Relaxed structures: Si0.6875Ge0.3125/Si0.65625Ge0.34375 on Si(001)

Each layer is strained to the substrate's lattice, and an alloy is one quasirandom cell.

A superlattice of the two layers (Ge35Si61), relaxed in r2SCAN:
96
Lattice="7.682 0 0 0 7.682 0 0 0 33.2701" pbc="T T T"
Si 3.798 3.84 0.66
Si 0.039 3.855 0.691
Si 0.002 7.665 0.709
Ge 3.838 7.68 0.7
Ge 5.752 3.832 2.028
Si 5.789 0.006 2.062
Si 1.926 3.862 2.074
Si 1.891 7.658 2.082
Si 1.897 5.763 3.449
Ge 1.917 1.915 3.465
Ge 5.764 1.896 3.486
Ge 5.786 5.783 3.457
Si 0.004 1.936 4.875
Si 3.836 1.884 4.873
Si 0.026 5.745 4.852
Ge 3.813 5.801 4.855
Si 0.004 3.845 6.211
Ge 3.838 3.819 6.234
Si 3.835 0.022 6.285
Ge 0.005 7.678 6.26
Ge 5.797 3.841 7.645
Si 1.939 0.004 7.656
Si 5.742 0.001 7.653
Ge 1.886 3.838 7.651
Si 1.913 1.897 9.026
Si 5.768 1.9 9.031
Si 1.917 5.786 9.021
Si 5.764 5.783 9.025
Si 0.006 1.906 10.386
Si 3.834 1.939 10.368
Si 3.838 5.743 10.362
Si 0.003 5.778 10.382
Si 0.024 3.841 11.716
Si 3.815 3.845 11.733
Si 0.006 0.002 11.755
Ge 3.836 7.678 11.755
Si 5.79 0.003 13.11
Ge 5.768 3.838 13.101
Si 1.911 3.86 13.105
Si 1.892 7.664 13.136
Ge 1.915 1.927 14.514
Ge 5.768 1.887 14.541
Si 1.886 5.756 14.485
Ge 5.797 5.795 14.522
Si 0.008 1.9 15.932
Si 3.834 1.898 15.919
Si 0.038 5.784 15.917
Ge 3.802 5.79 15.889
Si 0.043 0.001 17.295
Si 3.801 0.02 17.295
Ge 3.86 3.825 17.302
Ge 7.667 3.844 17.303
Ge 5.756 7.677 18.647
Si 1.929 0.025 18.693
Ge 1.925 3.821 18.742
Si 5.76 3.85 18.709
Si 1.948 1.887 20.104
Ge 5.734 1.933 20.095
Ge 1.929 5.802 20.128
Ge 5.754 5.752 20.121
Ge 0.028 1.889 21.491
Si 3.815 1.915 21.508
Si 3.842 5.766 21.539
Si 7.681 5.79 21.507
Si 3.838 0.007 22.879
Si 3.831 3.833 22.879
Ge 0.009 3.865 22.894
Si 0.002 7.658 22.893
Si 5.76 0.019 24.221
Si 1.922 7.674 24.246
Si 1.946 3.847 24.278
Si 5.737 3.821 24.252
Si 1.901 1.912 25.598
Si 5.781 1.905 25.597
Si 1.928 5.769 25.627
Ge 5.753 5.776 25.626
Si 0 1.894 26.967
Ge 3.842 1.888 26.979
Si 0.027 5.786 26.996
Si 3.813 5.791 27.008
Si 0.029 0.007 28.362
Ge 7.665 3.832 28.358
Ge 3.86 3.863 28.386
Si 3.812 7.661 28.392
Ge 5.766 7.674 29.746
Si 1.916 0.02 29.76
Ge 1.915 3.819 29.809
Si 5.77 3.847 29.78
Si 1.941 1.884 31.169
Ge 5.739 1.942 31.179
Ge 5.774 5.738 31.206
Ge 1.908 5.8 31.196
Ge 0.035 1.912 32.583
Si 3.806 1.93 32.568
Si 3.835 5.748 32.579
Si 0.005 5.766 32.617
